Relaxed structures: Na5Cd2As3

One point defect at a time was put into Na5Cd2As3: Cd vacancy; Na interstitial. The perfect cell has 30 atoms. Its lattice was held, and the atoms relaxed.

A neutral Cd vacancy in Na5Cd2As3 (I4/mmm), 30-atom cell, relaxed in r2SCAN (VASP):
{"group": "F222", "cell": {"a": 6.615, "b": 19.846, "c": 21.346}, "sites": [["As", "4c", 0.25, 0.25, 0.25], ["As", "8h", 0.25, 0.25, 0.5726], ["As", "8i", 0.25, 0.0826, 0.75], ["As", "16k", 0.2292, 0.0882, 0.0717], ["Cd", "4a", 0, 0, 0], ["Cd", "8f", 0, 0.1538, 0.5], ["Cd", "8f", 0, 0.1732, 0], ["Na", "4d", 0.25, 0.25, 0.75], ["Na", "8g", 0, 0, 0.1532], ["Na", "8g", 0, 0, 0.3668], ["Na", "8i", 0.25, 0.0738, 0.25], ["Na", "16k", 0.0054, 0.1669, 0.843], ["Na", "16k", 0.0095, 0.1666, 0.3453]]}

A neutral Cd vacancy in Na5Cd2As3 (I4/mmm), 30-atom cell, relaxed in PBEsol (VASP):
{"group": "F222", "cell": {"a": 6.586, "b": 19.759, "c": 21.489}, "sites": [["As", "4c", 0.25, 0.25, 0.25], ["As", "8h", 0.25, 0.25, 0.5711], ["As", "8i", 0.25, 0.0826, 0.75], ["As", "16k", 0.2296, 0.0883, 0.0697], ["Cd", "4a", 0, 0, 0], ["Cd", "8f", 0, 0.1559, 0.5], ["Cd", "8f", 0, 0.1731, 0], ["Na", "4d", 0.25, 0.25, 0.75], ["Na", "8g", 0, 0, 0.152], ["Na", "8g", 0, 0, 0.3669], ["Na", "8i", 0.25, 0.0742, 0.25], ["Na", "16k", 0.0064, 0.1666, 0.844], ["Na", "16k", 0.0103, 0.1665, 0.3458]]}

A neutral Na interstitial in Na5Cd2As3 (I4/mmm), 30-atom cell, relaxed in r2SCAN (VASP):
{"group": "Fmm2", "cell": {"a": 6.615, "b": 19.846, "c": 21.346}, "sites": [["As", "4a", 0, 0, 0.0099], ["As", "4a", 0, 0, 0.3397], ["As", "4a", 0, 0, 0.6532], ["As", "8c", 0, 0.1639, 0.5109], ["As", "8c", 0, 0.1688, 0.8315], ["As", "8c", 0, 0.1691, 0.158], ["Cd", "8b", 0.25, 0.25, 0.0823], ["Cd", "16e", 0.2388, 0.087, 0.0869], ["Na", "4a", 0, 0, 0.5014], ["Na", "4a", 0, 0, 0.8345], ["Na", "8b", 0.25, 0.25, 0.2394], ["Na", "8b", 0.25, 0.25, 0.4282], ["Na", "8c", 0, 0.1696, 0.332], ["Na", "16e", 0.2345, 0.0902, 0.9231], ["Na", "16e", 0.2481, 0.0833, 0.7404]]}

A neutral Na interstitial in Na5Cd2As3 (I4/mmm), 30-atom cell, relaxed in PBEsol (VASP):
{"group": "Fmm2", "cell": {"a": 6.586, "b": 19.759, "c": 21.489}, "sites": [["As", "4a", 0, 0, 0.0113], ["As", "4a", 0, 0, 0.3397], ["As", "4a", 0, 0, 0.6523], ["As", "8c", 0, 0.164, 0.5122], ["As", "8c", 0, 0.1689, 0.8314], ["As", "8c", 0, 0.1694, 0.1568], ["Cd", "8b", 0.25, 0.25, 0.0822], ["Cd", "16e", 0.2386, 0.0869, 0.087], ["Na", "4a", 0, 0, 0.5021], ["Na", "4a", 0, 0, 0.8341], ["Na", "8b", 0.25, 0.25, 0.2387], ["Na", "8b", 0.25, 0.25, 0.4289], ["Na", "8c", 0, 0.1692, 0.3322], ["Na", "16e", 0.2342, 0.0903, 0.9235], ["Na", "16e", 0.2491, 0.0831, 0.7398]]}
